Relaxed structures: Si0.53125Ge0.46875/Si0.75Ge0.25 on Si(001)

Each layer is strained to the substrate's lattice, and an alloy is one quasirandom cell.

A superlattice of the two layers (Ge32Si64), relaxed in r2SCAN:
96
Lattice="7.682 0 0 0 7.682 0 0 0 33.3388" pbc="T T T"
Si 3.812 3.842 0.675
Ge 0.028 3.856 0.709
Ge 0.036 7.665 0.719
Si 3.806 7.679 0.696
Si 1.952 0 2.122
Si 1.957 3.839 2.1
Ge 5.722 3.844 2.103
Ge 5.73 7.677 2.113
Si 1.956 1.926 3.463
Si 5.727 1.924 3.507
Si 1.919 5.753 3.462
Si 5.766 5.755 3.515
Si 0.016 5.734 4.841
Ge 0.013 1.947 4.851
Si 3.828 1.922 4.878
Ge 3.827 5.76 4.895
Si 3.812 0.031 6.263
Si 3.814 3.81 6.264
Si 0.029 3.87 6.259
Ge 0.03 7.649 6.259
Si 1.925 3.841 7.637
Ge 5.759 3.841 7.638
Si 1.949 0.002 7.66
Ge 5.731 0.001 7.663
Ge 1.904 1.926 9.053
Ge 5.78 1.928 9.114
Ge 1.965 5.757 9.052
Ge 5.716 5.755 9.113
Si 0.019 1.923 10.489
Ge 3.824 1.928 10.544
Ge 0.016 5.761 10.487
Si 3.822 5.754 10.541
Ge 0.031 0.032 11.91
Ge 0.034 3.811 11.915
Si 3.81 3.87 11.929
Si 3.813 7.653 11.913
Ge 5.737 0.001 13.323
Si 1.943 3.843 13.334
Ge 5.739 3.841 13.328
Si 1.946 7.68 13.317
Si 1.959 1.913 14.675
Si 5.726 1.92 14.73
Si 1.897 5.77 14.681
Si 5.789 5.763 14.726
Ge 0.018 1.914 16.071
Si 3.824 1.917 16.095
Si 0.014 5.77 16.09
Ge 3.831 5.767 16.079
Si 3.832 0.019 17.475
Si 3.805 3.824 17.455
Si 0.036 3.86 17.453
Si 0.009 7.665 17.484
Si 5.753 0.017 18.824
Si 1.923 3.846 18.849
Ge 5.76 3.823 18.81
Si 1.929 7.678 18.848
Si 1.944 1.919 20.197
Si 5.736 1.901 20.206
Si 1.929 5.764 20.222
Ge 5.753 5.783 20.244
Si 3.839 1.936 21.585
Ge 7.681 1.912 21.569
Si 3.81 5.745 21.625
Si 0.03 5.77 21.598
Ge 3.839 0.009 23.006
Si 3.817 3.831 22.977
Ge 0.024 3.859 22.997
Ge 0.002 7.664 23.028
Si 1.925 0.025 24.41
Si 1.948 3.815 24.387
Ge 5.731 3.844 24.406
Si 5.757 7.68 24.429
Si 1.924 1.921 25.771
Si 5.759 1.901 25.797
Ge 1.927 5.761 25.776
Si 5.755 5.782 25.804
Si 0.009 1.919 27.143
Si 3.832 1.913 27.146
Si 3.858 5.769 27.171
Si 7.664 5.764 27.171
Si 0.002 0.009 28.527
Si 3.837 0.003 28.522
Si 0.021 3.833 28.51
Si 3.82 3.839 28.494
Si 5.754 0.025 29.878
Si 1.929 3.844 29.882
Ge 5.752 3.813 29.883
Si 1.926 7.679 29.889
Si 1.954 1.92 31.235
Si 5.724 1.893 31.28
Si 1.925 5.761 31.257
Ge 5.756 5.79 31.295
Ge 0.011 1.916 32.608
Si 0.036 5.765 32.643
Si 3.824 1.912 32.66
Si 3.803 5.767 32.67
